Relaxed point defects in Cu2HgIn2S5 (Cm)

Each is one defect in a periodic cell, named by the atoms that it adds and removes. Nearby atoms may have rearranged, and its site needn't be the most stable one. Unless it was free, the lattice is the bulk crystal's, which may come from another functional.

Cd in place of one In atom (CdCu10Hg5In9S25, charge -1), loosely relaxed in r2SCAN:
50
Lattice="-1.4967 7.9318 5.3896 8.8499 1.983 5.4112 2.9934 3.9659 -10.7792" pbc="T T T"
Cu 3.004 3.968 -10.748
In 4.048 5.962 -7.487
S 1.8 5.931 -6.478
In 7.855 5.963 -6.43
S 5.551 5.94 -5.469
Cu 1.515 3.945 -5.359
Cu 1.518 7.927 -5.361
S 9.62 5.96 -4.701
Cu 5.165 3.961 -4.328
Cu 5.156 7.924 -4.319
S 2.975 3.953 -3.58
S 2.963 7.92 -3.569
S 2.957 11.91 -3.568
Hg 9.233 8.011 -3.132
S 6.619 3.978 -2.525
S 6.622 7.927 -2.522
S 6.624 11.894 -2.535
In 2.555 1.958 -2.121
In 2.545 5.937 -2.11
In 2.544 9.917 -2.121
S 0.313 1.973 -1.114
S 10.634 11.897 -1.078
In 6.358 5.954 -1
In 6.351 9.923 -1.025
S 4.044 1.967 -0.099
S 4.042 5.94 -0.088
S 4.04 9.918 -0.101
Cu 0.037 3.957 0.03
Cu 0.016 7.914 0.025
S 8.137 5.952 0.698
S 8.131 9.914 0.678
Cu 3.662 3.948 1.047
Cu 3.652 7.932 1.042
S 1.483 3.968 1.82
S 1.47 7.908 1.806
Hg 7.645 3.964 2.299
Hg 7.639 7.947 2.294
Hg 7.701 11.913 2.256
S 5.124 3.915 2.817
S 5.117 7.988 2.814
In 1.064 5.941 3.324
S 9.152 7.917 4.296
S 9.148 11.879 4.303
Cd 4.826 5.953 4.368
In 4.858 9.899 4.358
S 2.488 5.941 5.34
S 6.681 5.955 6.084
S 6.634 9.931 6.066
Cu 2.154 7.929 6.458
Hg 6.246 7.903 7.625

Cd in place of one In atom (CdCu10Hg5In9S25, charge +1), loosely relaxed in r2SCAN:
50
Lattice="-1.4967 7.9318 5.3896 8.8499 1.983 5.4112 2.9934 3.9659 -10.7792" pbc="T T T"
In 4.049 5.971 -7.525
In 7.836 5.954 -6.41
S 5.531 5.942 -5.476
Cu 1.517 3.957 -5.365
Cu 1.501 7.935 -5.372
Cu 1.492 11.882 -5.373
S 9.607 5.961 -4.692
Cu 5.167 3.958 -4.331
Cu 5.175 7.927 -4.322
S 2.977 3.991 -3.585
S 2.973 7.931 -3.584
S 2.964 11.884 -3.588
Hg 9.199 7.972 -3.113
S 6.621 3.967 -2.537
S 6.628 7.923 -2.528
S 6.624 11.906 -2.537
In 2.565 1.971 -2.153
In 2.559 5.959 -2.098
In 2.551 9.913 -2.107
S 0.307 1.952 -1.109
S 10.646 7.929 -1.063
In 6.352 5.946 -1.007
In 6.346 9.923 -1.028
S 10.608 11.889 -1.037
S 4.038 1.969 -0.098
S 4.049 5.933 -0.074
S 4.049 9.909 -0.087
Cu 0.02 3.928 0.007
Cu 0.001 7.925 0.015
S 8.137 5.954 0.694
S 8.114 9.897 0.692
Cu 3.652 3.932 1.081
Cu 3.664 7.917 1.078
S 1.481 7.984 1.746
S 1.476 3.914 1.758
Hg 7.684 3.964 2.268
Hg 7.682 7.93 2.289
Hg 7.694 11.899 2.256
S 5.126 3.971 2.86
S 5.123 7.925 2.857
Cd 1.072 5.963 3.26
S 9.151 7.918 4.318
S 9.14 11.903 4.303
In 4.82 5.951 4.4
In 4.845 9.913 4.364
S 2.568 5.942 5.361
S 6.644 5.961 6.068
S 6.624 9.916 6.067
Cu 2.169 7.922 6.458
Hg 6.234 7.942 7.696

Cd in place of one In atom (CdCu10Hg5In9S25, atomic moments summing to 0.9 μB), loosely relaxed in r2SCAN:
50
Lattice="-1.4967 7.9318 5.3896 8.8499 1.983 5.4112 2.9934 3.9659 -10.7792" pbc="T T T"
Cu 2.991 3.966 -10.753
In 4.05 5.967 -7.521
In 7.826 5.952 -6.417
S 5.53 5.935 -5.478
Cu 1.516 3.956 -5.368
Cu 1.503 7.932 -5.363
S 9.596 5.967 -4.699
Cu 5.155 3.955 -4.334
Cu 5.161 7.917 -4.323
S 2.967 3.977 -3.578
S 2.967 7.919 -3.569
S 2.965 11.883 -3.578
Hg 9.186 7.976 -3.111
S 6.612 3.963 -2.538
S 6.616 7.916 -2.524
S 6.622 11.907 -2.535
In 2.573 1.958 -2.146
In 2.552 5.944 -2.098
In 2.548 9.908 -2.109
S 10.643 7.93 -1.076
In 6.344 5.939 -1.01
In 6.338 9.922 -1.035
S 10.599 11.893 -1.038
S 4.039 1.97 -0.092
S 4.045 5.935 -0.076
S 4.045 9.91 -0.094
Cu 0.021 3.935 0.011
Cu 0.007 7.926 0.02
S 8.131 5.947 0.685
S 8.105 9.896 0.684
Cu 3.643 3.94 1.068
Cu 3.649 7.923 1.057
S 1.47 3.909 1.773
S 1.474 7.974 1.766
Hg 7.696 11.901 2.246
Hg 7.671 3.963 2.263
Hg 7.665 7.927 2.279
S 5.111 3.973 2.859
S 5.105 7.921 2.855
Cd 1.069 5.954 3.274
S 9.153 3.941 4.286
S 9.139 7.919 4.296
S 9.136 11.897 4.286
In 4.807 5.95 4.399
In 4.838 9.907 4.362
S 2.569 5.934 5.366
S 6.636 5.956 6.062
S 6.623 9.916 6.059
Cu 2.165 7.922 6.455
Hg 6.245 7.948 7.688

One S vacancy (Cu10Hg5In10S24), loosely relaxed in r2SCAN:
49
Lattice="-1.4967 7.9318 5.3896 8.8499 1.983 5.4112 2.9934 3.9659 -10.7792" pbc="T T T"
In 4.093 5.978 -7.517
In 7.898 5.92 -6.513
S 5.604 5.92 -5.508
Cu 1.509 3.903 -5.375
S 9.641 5.924 -4.743
Cu 5.169 7.91 -4.373
Cu 5.174 3.954 -4.347
S 2.982 3.966 -3.605
S 2.961 7.919 -3.631
S 3.038 11.892 -3.589
Hg 9.207 8.048 -3.244
S 6.628 7.922 -2.582
S 6.881 11.894 -2.607
S 6.624 3.95 -2.537
In 2.585 1.983 -2.116
In 2.53 5.937 -2.124
In 2.532 9.902 -2.126
S 10.653 7.815 -1.191
In 6.341 5.955 -1.05
In 6.375 9.947 -1.118
S 4.048 2.005 -0.067
S 4.036 5.965 -0.107
S 4.079 9.917 -0.137
Cu -0.037 0.475 0.302
Cu 10.219 9.409 0.292
S 8.12 5.951 0.656
S 8.08 9.915 0.676
Cu 3.663 7.948 1.047
Cu 3.618 3.993 1.061
S 1.423 3.987 1.782
S 1.474 7.94 1.8
Hg 7.674 3.906 2.191
Hg 7.667 7.884 2.285
Hg 7.708 11.93 2.278
S 5.096 4.007 2.848
S 5.099 7.943 2.863
In 0.759 5.968 3.232
S 9.149 4.07 4.228
S 9.134 7.961 4.3
S 9.146 11.84 4.305
In 4.751 5.971 4.394
In 4.879 9.913 4.416
S 2.382 5.929 5.229
Cu 8.766 6.006 5.446
Cu 8.771 9.888 5.507
S 6.537 6.089 6.088
S 6.578 9.797 6.168
Cu 2.272 7.91 6.455
Hg 6.846 7.924 8.294

One S vacancy (Cu10Hg5In10S24, charge -4), loosely relaxed in r2SCAN:
49
Lattice="-1.4967 7.9318 5.3896 8.8499 1.983 5.4112 2.9934 3.9659 -10.7792" pbc="T T T"
In 4.126 5.935 -7.399
In 8.155 5.482 -6.413
S 1.849 5.999 -6.443
Cu 1.526 3.983 -5.381
S 5.609 5.938 -5.423
Cu 1.601 11.865 -5.321
S 9.814 6.126 -4.462
Cu 5.17 3.954 -4.34
Cu 5.199 7.873 -4.264
S 2.972 3.966 -3.559
S 2.95 7.954 -3.573
S 3.122 11.892 -3.521
Hg 9.121 8.14 -3.052
S 6.662 3.939 -2.533
S 6.613 7.923 -2.458
In 2.58 1.957 -2.113
In 2.607 5.971 -2.097
In 2.613 9.918 -2.024
In 6.132 10.476 -1.505
S 10.534 11.949 -1.182
S 0.351 1.981 -1.088
S 0.348 5.934 -1.133
S 0.32 9.92 -1.13
In 6.436 5.947 -1.037
S 4.086 1.935 -0.09
S 4.103 5.873 -0.067
Cu 0.013 3.959 0.045
Cu 0.072 7.928 0.002
S 3.988 9.842 0.023
Cu 10.287 10.03 0.033
S 8.018 9.922 0.533
S 8.151 5.92 0.739
Cu 3.742 3.908 1.15
Cu 3.679 7.847 1.101
S 1.501 3.935 1.827
S 1.469 7.874 1.841
Hg 7.845 11.872 2.107
Hg 7.77 8.075 2.177
Hg 7.661 3.857 2.299
S 5.15 7.904 2.893
S 5.163 3.905 2.958
In 0.92 5.891 3.315
In 4.939 5.883 4.413
In 4.95 9.916 4.392
S 2.556 5.845 5.249
S 6.676 6.075 6.124
S 6.732 9.928 6.053
Cu 2.269 7.789 6.423
Hg 4.793 8.118 7.295

One S vacancy (Cu10Hg5In10S24, charge +2), loosely relaxed in HSE06:
49
Lattice="-1.4967 7.9318 5.3896 8.8499 1.983 5.4112 2.9934 3.9659 -10.7792" pbc="T T T"
Cu 2.891 4.453 -10.415
In 4.088 5.906 -7.459
S 1.819 5.892 -6.554
In 7.836 5.991 -6.383
S 5.56 5.947 -5.485
Cu 1.507 3.959 -5.339
S 9.584 5.914 -4.691
Cu 5.145 3.966 -4.337
Cu 5.162 7.925 -4.338
S 2.977 3.965 -3.545
S 2.994 7.936 -3.542
S 2.983 11.874 -3.546
Hg 9.149 7.879 -3.092
S 6.651 3.983 -2.533
S 6.632 7.915 -2.513
S 6.52 11.878 -2.439
In 2.592 2.026 -2.069
In 2.566 5.935 -2.107
In 2.529 9.895 -2.091
S 0.305 9.915 -1.093
In 6.33 5.934 -1.015
In 6.331 9.837 -0.971
S 4.09 1.973 -0.097
S 4.047 5.955 -0.109
S 4.041 9.916 -0.114
Cu 0.013 3.974 -0.036
Cu 0.009 7.918 -0.026
Cu 10.245 9.439 0.372
S 8.097 5.976 0.67
S 8.089 9.954 0.712
Cu 3.644 3.971 1.058
Cu 3.653 7.95 1.066
S 1.439 3.899 1.798
S 1.435 7.988 1.806
Hg 7.692 4.025 2.221
Hg 7.725 7.933 2.254
Hg 7.713 11.91 2.331
S 5.151 3.968 2.875
S 5.158 7.918 2.895
In 1.7 5.944 3.026
S 9.159 3.995 4.222
S 9.163 7.932 4.265
In 4.862 9.949 4.32
In 4.976 5.93 4.384
S 2.625 5.933 5.264
S 6.624 9.948 6.067
S 6.657 5.932 6.154
Cu 2.152 7.912 6.423
Hg 5.7 7.976 7.2

One S vacancy (Cu10Hg5In10S24), relaxed in HSE06:
49
Lattice="-1.4967 7.9318 5.3896 8.8499 1.983 5.4112 2.9934 3.9659 -10.7792" pbc="T T T"
In 4.09 5.966 -7.518
In 7.892 5.921 -6.514
S 5.608 5.923 -5.547
S 9.586 5.93 -4.718
Cu 5.15 7.912 -4.369
Cu 5.162 3.968 -4.339
S 2.966 3.964 -3.57
S 2.956 7.917 -3.574
S 3.035 11.89 -3.563
Hg 9.214 8.054 -3.259
S 6.649 7.924 -2.562
S 6.933 11.895 -2.557
S 6.651 3.945 -2.504
In 2.582 1.982 -2.109
In 2.533 5.927 -2.111
In 2.535 9.908 -2.126
S 10.654 7.847 -1.218
In 6.34 5.956 -1.057
In 6.376 9.943 -1.117
S 4.09 9.935 -0.176
S 4.06 1.996 -0.095
S 4.051 5.969 -0.137
Cu 10.339 5.907 0.026
Cu -0.068 0.445 0.298
Cu 10.209 9.429 0.303
S 8.074 5.961 0.671
S 8.04 9.909 0.697
Cu 3.654 7.971 1.027
Cu 3.624 3.997 1.067
S 1.424 3.978 1.815
S 1.467 7.942 1.832
Hg 7.693 3.906 2.162
Hg 7.659 7.887 2.288
Hg 7.709 11.919 2.274
S 5.135 4.004 2.877
S 5.113 7.941 2.878
In 0.784 5.964 3.221
S 9.146 4.035 4.198
S 9.14 7.942 4.271
S 9.153 11.856 4.274
In 4.749 5.97 4.385
In 4.876 9.902 4.416
S 2.392 5.935 5.194
Cu 8.755 5.974 5.443
Cu 8.777 9.886 5.491
S 6.5 6.096 6.095
S 6.56 9.792 6.167
Cu 2.287 7.9 6.487
Hg 6.888 7.935 8.269

One S vacancy (Cu10Hg5In10S24, charge -1, atomic moments summing to 0.6 μB), relaxed in HSE06:
49
Lattice="-1.4967 7.9318 5.3896 8.8499 1.983 5.4112 2.9934 3.9659 -10.7792" pbc="T T T"
In 4.075 5.985 -7.565
In 7.843 5.917 -6.549
S 5.561 5.936 -5.566
S 9.5 5.985 -4.709
Cu 5.144 3.965 -4.373
Cu 5.156 7.937 -4.393
S 2.948 3.973 -3.606
S 2.947 7.938 -3.619
S 2.966 11.893 -3.611
Hg 9.208 8.17 -3.29
S 6.644 7.929 -2.563
S 6.779 11.913 -2.597
S 6.626 3.938 -2.528
In 2.581 1.974 -2.15
In 2.543 5.943 -2.159
In 2.517 9.919 -2.16
Hg 9.977 11.855 -1.378
S 10.644 7.875 -1.243
In 6.342 9.979 -1.161
In 6.363 5.955 -1.074
S 4.062 5.969 -0.179
S 4.059 9.931 -0.203
S 4.063 1.992 -0.147
Cu 10.326 5.923 -0.022
Cu 10.184 9.542 0.208
S 8.079 5.906 0.667
S 7.981 9.863 0.69
Cu 3.664 3.994 1.034
Cu 3.661 7.963 0.986
S 1.468 3.968 1.763
S 1.481 7.978 1.753
Hg 7.735 3.751 2.104
Hg 7.681 11.906 2.211
Hg 7.629 7.825 2.289
S 5.167 4.002 2.853
S 5.108 7.921 2.853
In 0.913 5.988 3.24
S 9.144 4.02 4.167
S 9.161 7.941 4.236
S 9.127 11.863 4.223
In 4.881 5.952 4.414
In 4.902 9.886 4.406
S 2.553 5.943 5.221
Cu 8.768 5.966 5.42
Cu 8.75 9.896 5.444
Cu 8.712 2.35 5.617
S 6.574 6.203 6.125
S 6.558 9.659 6.142
Cu 2.215 7.909 6.454

One S vacancy (Cu10Hg5In10S24, charge -2), relaxed in HSE06:
49
Lattice="-1.4967 7.9318 5.3896 8.8499 1.983 5.4112 2.9934 3.9659 -10.7792" pbc="T T T"
In 4.084 6.043 -7.563
In 7.835 5.941 -6.534
S 5.563 5.951 -5.545
S 9.563 5.951 -4.763
Cu 5.191 3.951 -4.381
Cu 5.177 7.946 -4.358
S 2.992 4.008 -3.612
S 2.948 7.948 -3.617
S 2.958 11.925 -3.597
Hg 9.261 8.116 -3.281
S 6.65 11.959 -2.628
S 6.659 3.939 -2.517
S 6.687 7.914 -2.539
In 2.6 1.98 -2.202
In 2.548 5.958 -2.159
In 2.549 9.939 -2.16
Hg 9.631 11.399 -1.672
S 10.661 7.818 -1.215
In 6.441 10.001 -1.165
S 0.329 5.949 -1.144
In 6.388 5.945 -1.052
S 4.047 2.044 -0.172
S 4.076 5.971 -0.185
S 4.124 9.935 -0.236
Cu 10.341 5.884 0.013
Cu 0 3.989 0.073
Cu 10.191 9.531 0.207
S 8.09 5.888 0.695
S 7.968 9.787 0.769
Cu 3.704 7.976 0.965
Cu 3.611 4.024 1.074
S 1.539 8.033 1.706
S 1.451 4.072 1.874
Hg 7.751 3.72 2.13
Hg 7.734 11.904 2.178
Hg 7.606 7.793 2.357
S 5.181 4.007 2.853
S 5.087 7.911 2.885
In 0.633 6.216 3.448
S 9.176 4.057 4.162
S 9.151 11.858 4.214
In 4.853 5.932 4.441
In 4.895 9.89 4.419
S 2.577 5.946 5.28
Cu 8.776 9.907 5.455
Cu 8.774 2.377 5.59
S 6.618 6.134 6.089
S 6.578 9.647 6.133
Cu 2.162 7.961 6.375

One S vacancy (Cu10Hg5In10S24, charge +1, atomic moments summing to 0.6 μB), relaxed in HSE06:
49
Lattice="-1.4967 7.9318 5.3896 8.8499 1.983 5.4112 2.9934 3.9659 -10.7792" pbc="T T T"
Cu 2.928 4.408 -10.465
In 4.117 5.97 -7.516
S 1.85 5.892 -6.581
In 7.865 5.993 -6.401
S 5.582 5.942 -5.502
Cu 1.524 3.948 -5.37
Cu 1.414 7.466 -5.067
S 9.609 5.92 -4.694
Cu 5.162 3.974 -4.335
Cu 5.176 7.929 -4.343
S 2.985 3.972 -3.554
S 2.998 7.923 -3.539
S 3.001 11.88 -3.547
Hg 9.191 7.938 -3.12
S 6.68 3.982 -2.534
S 6.666 7.914 -2.522
S 6.602 11.889 -2.459
In 2.623 1.97 -2.131
In 2.577 5.928 -2.087
In 2.556 9.901 -2.097
S 0.354 2.021 -1.191
S 0.33 5.95 -1.119
S 0.328 9.892 -1.106
In 6.361 5.938 -1.019
In 6.36 9.856 -1.001
S 4.089 1.982 -0.105
S 4.08 5.96 -0.103
S 4.074 9.922 -0.117
Cu 0.05 3.966 0.026
Cu 0.052 7.919 0.062
S 8.118 5.97 0.682
S 8.098 9.941 0.712
Cu 3.63 3.976 1.045
Cu 3.674 7.952 1.062
S 1.463 3.985 1.844
S 1.496 7.913 1.85
Hg 7.697 4.03 2.265
Hg 7.746 7.918 2.287
Hg 7.743 11.913 2.313
S 5.16 3.958 2.846
S 5.183 7.945 2.88
In 0.834 5.959 3.33
In 4.791 5.937 4.307
In 4.87 9.95 4.337
S 2.533 5.931 5.261
S 6.605 5.891 6.024
S 6.634 9.96 6.085
Cu 2.182 7.902 6.421
Hg 5.82 7.916 7.193
